Relaxed surfaces of Sc6WO12 (R-3)

Miller indices refer to the conventional cell with roughly a = 9.2 Å, c = 8.7 Å. A slab's termination, or an adsorbate's site, needn't be the most stable one. Unless it was free, the lattice is the bulk crystal's, which may come from another functional.

A (0001) slab (48 O, 24 Sc and 4 W atoms), relaxed in r2SCAN:
76
Lattice="9.2345 0 0 4.6172 7.9973 0 0 0 25.7119" pbc="T T F"
O 1.638 0.255 7.478
O 8.195 1.291 7.478
O 4.019 6.451 7.478
O 10.365 3.887 7.952
O 7.419 5.075 7.952
O 9.92 7.032 7.952
W 0 0 8.266
Sc 8.454 3.334 8.371
Sc 11.355 5.654 8.371
Sc 7.895 7.007 8.371
Sc 5.971 0.817 8.795
Sc 2.339 2.418 8.795
Sc 5.541 4.763 8.795
O 3.819 0.992 8.98
O 6.466 2.811 8.98
O 3.567 4.194 8.98
O 9.792 1.555 9.517
O 5.685 6.737 9.517
O 12.226 7.703 9.517
O 8.566 3.857 10.405
O 10.846 5.49 10.405
O 8.292 6.648 10.405
O 5.713 1.055 10.85
O 2.675 2.522 10.85
O 5.464 4.42 10.85
Sc 3.719 0.715 11.111
Sc 6.756 2.863 11.111
Sc 3.377 4.419 11.111
W 9.234 5.332 11.502
Sc 10.019 1.992 11.604
Sc 5.95 6.321 11.604
Sc 11.734 7.681 11.604
O 1.869 0.245 11.927
O 8.088 1.496 11.927
O 3.895 6.256 11.927
O 10.154 4.036 12.509
O 7.652 5.183 12.509
O 9.897 6.776 12.509
O 3.955 1.221 13.203
O 6.199 2.815 13.203
O 3.697 3.961 13.203
O 9.957 1.741 13.785
O 5.764 6.501 13.785
O 11.983 7.752 13.785
Sc 2.118 0.316 14.108
Sc 7.901 1.676 14.108
Sc 3.832 6.005 14.108
W 4.617 2.666 14.21
Sc 10.474 3.578 14.6
Sc 7.096 5.135 14.6
Sc 10.133 7.282 14.6
O 8.388 3.577 14.862
O 11.177 5.475 14.862
O 8.139 6.942 14.862
O 5.56 1.349 15.307
O 3.006 2.507 15.307
O 5.286 4.141 15.307
O 1.626 0.295 16.195
O 8.167 1.261 16.195
O 4.06 6.442 16.195
O 10.285 3.803 16.732
O 7.386 5.186 16.732
O 10.033 7.005 16.732
Sc 8.31 3.235 16.917
Sc 11.512 5.58 16.917
Sc 7.881 7.18 16.917
Sc 5.957 0.991 17.341
Sc 2.497 2.343 17.341
Sc 5.398 4.664 17.341
W 0 0 17.446
O 3.932 0.965 17.76
O 6.433 2.922 17.76
O 3.487 4.11 17.76
O 9.833 1.546 18.234
O 5.657 6.706 18.234
O 12.214 7.743 18.234

A (10-11) slab (24 O, 12 Sc and 2 W atoms), relaxed in r2SCAN:
38
Lattice="6.0718 0 0 -0.9504 5.997 0 0 0 25.7249" pbc="T T F"
O 2.699 1.333 7.544
O 5.214 2.86 7.475
Sc 0.827 2.1 7.874
O -0.446 5.949 8.173
Sc 1.581 5.597 8.431
O 2.012 3.655 8.659
Sc 3.838 2.516 8.757
O 4.194 0.334 9.462
O 0.353 1.834 9.878
W 4.994 5.949 9.963
O 4.76 4.112 10.136
O 0.865 5.559 10.414
Sc 1.312 3.443 10.786
O 3.016 2.322 10.891
O 5.452 0.203 11.771
Sc 3.241 0.512 11.828
Sc 4.187 3.57 12.173
O 0.139 3.067 12.41
O 2.369 4.467 12.366
O 4.032 1.817 13.315
O 1.802 0.417 13.359
Sc -0.016 1.314 13.552
Sc 0.93 4.372 13.897
O 4.79 4.681 13.954
O 1.155 2.562 14.834
Sc 2.859 1.441 14.939
O 2.355 5.322 15.311
O 5.483 0.772 15.589
O 3.818 3.05 15.847
W 4.299 4.932 15.762
O -0.023 4.55 16.263
Sc 0.333 2.368 16.968
O 2.159 1.229 17.066
Sc 1.639 5.284 17.293
O 3.666 4.932 17.552
Sc 3.344 2.784 17.851
O 5.029 2.024 18.25
O 1.472 3.551 18.181

A (0001) slab (72 O, 36 Sc and 6 W atoms), relaxed in r2SCAN with the first 38 atoms held:
114
Lattice="9.2345 0 0 4.6172 7.9973 0 0 0 31.5229" pbc="T T F"
O 3.981 1.199 13.261
O 6.206 2.848 13.261
O 3.665 3.951 13.261
O 10.018 1.736 13.773
O 5.729 6.451 13.773
O 11.957 7.807 13.773
Sc 2.15 0.259 14.068
Sc 7.935 1.733 14.068
Sc 3.766 6.006 14.068
W 4.617 2.666 14.309
Sc 10.534 3.599 14.55
Sc 7.084 5.072 14.55
Sc 10.085 7.323 14.55
O 8.451 3.596 14.844
O 11.129 5.521 14.844
O 8.123 6.878 14.844
O 5.569 1.381 15.356
O 3.029 2.484 15.356
O 5.254 4.133 15.356
O 1.589 0.182 16.166
O 8.283 1.285 16.166
O 3.981 6.531 16.166
O 10.346 3.785 16.679
O 7.34 5.142 16.679
O 10.018 7.068 16.679
Sc 8.384 3.34 16.973
Sc 11.385 5.591 16.973
Sc 7.935 7.064 16.973
W 0 0 17.214
Sc 5.917 0.933 17.455
Sc 2.467 2.407 17.455
Sc 5.468 4.657 17.455
O 3.834 0.93 17.749
O 6.512 2.856 17.749
O 3.505 4.212 17.749
O 9.871 1.467 18.262
O 5.569 6.713 18.262
O 12.263 7.815 18.262
O 1.64 0.268 7.503
O 8.183 1.286 7.503
O 4.029 6.443 7.503
O 10.359 3.866 7.937
O 7.403 5.091 7.937
O 9.942 7.038 7.937
W 0 0 8.293
Sc 8.429 3.353 8.352
Sc 11.351 5.623 8.352
Sc 7.924 7.019 8.352
Sc 5.991 0.832 8.795
Sc 2.343 2.393 8.795
Sc 5.518 4.772 8.795
O 3.842 0.991 8.98
O 6.456 2.832 8.98
O 3.554 4.175 8.98
O 9.806 1.538 9.542
O 5.664 6.733 9.542
O 12.234 7.723 9.542
O 8.549 3.874 10.37
O 10.84 5.467 10.37
O 8.314 6.654 10.37
O 5.729 1.09 10.86
O 2.697 2.491 10.86
O 5.426 4.416 10.86
Sc 3.754 0.701 11.14
Sc 6.75 2.9 11.14
Sc 3.348 4.396 11.14
W 9.234 5.332 11.459
Sc 10.055 1.972 11.611
Sc 5.915 6.301 11.611
Sc 11.734 7.721 11.611
O 1.897 0.209 11.936
O 8.105 1.538 11.936
O 3.85 6.25 11.936
O 10.17 4.035 12.464
O 7.644 5.169 12.464
O 9.889 6.79 12.464
O 8.58 3.873 19.059
O 10.825 5.494 19.059
O 8.299 6.628 19.059
O 5.747 1.128 19.587
O 2.72 2.456 19.587
O 5.384 4.413 19.587
Sc 3.797 0.694 19.912
Sc 6.735 2.942 19.912
Sc 3.319 4.362 19.912
W 9.234 5.332 20.064
Sc 10.098 1.964 20.383
Sc 5.887 6.267 20.383
Sc 11.719 7.763 20.383
O 1.92 0.175 20.663
O 8.123 1.575 20.663
O 3.809 6.247 20.663
O 10.155 4.009 21.153
O 7.629 5.196 21.153
O 9.92 6.789 21.153
O 4.046 1.128 21.98
O 6.235 2.94 21.98
O 3.571 3.93 21.98
O 10.01 1.675 22.543
O 5.68 6.488 22.543
O 12.013 7.831 22.543
Sc 2.275 0.273 22.728
Sc 7.861 1.834 22.728
Sc 3.716 5.891 22.728
W 4.617 2.666 23.229
Sc 10.545 3.644 23.171
Sc 7.118 5.04 23.171
Sc 10.04 7.31 23.171
O 8.527 3.625 23.586
O 11.066 5.572 23.586
O 8.11 6.797 23.586
O 5.669 1.38 24.02
O 2.978 2.398 24.02
O 5.205 4.22 24.02
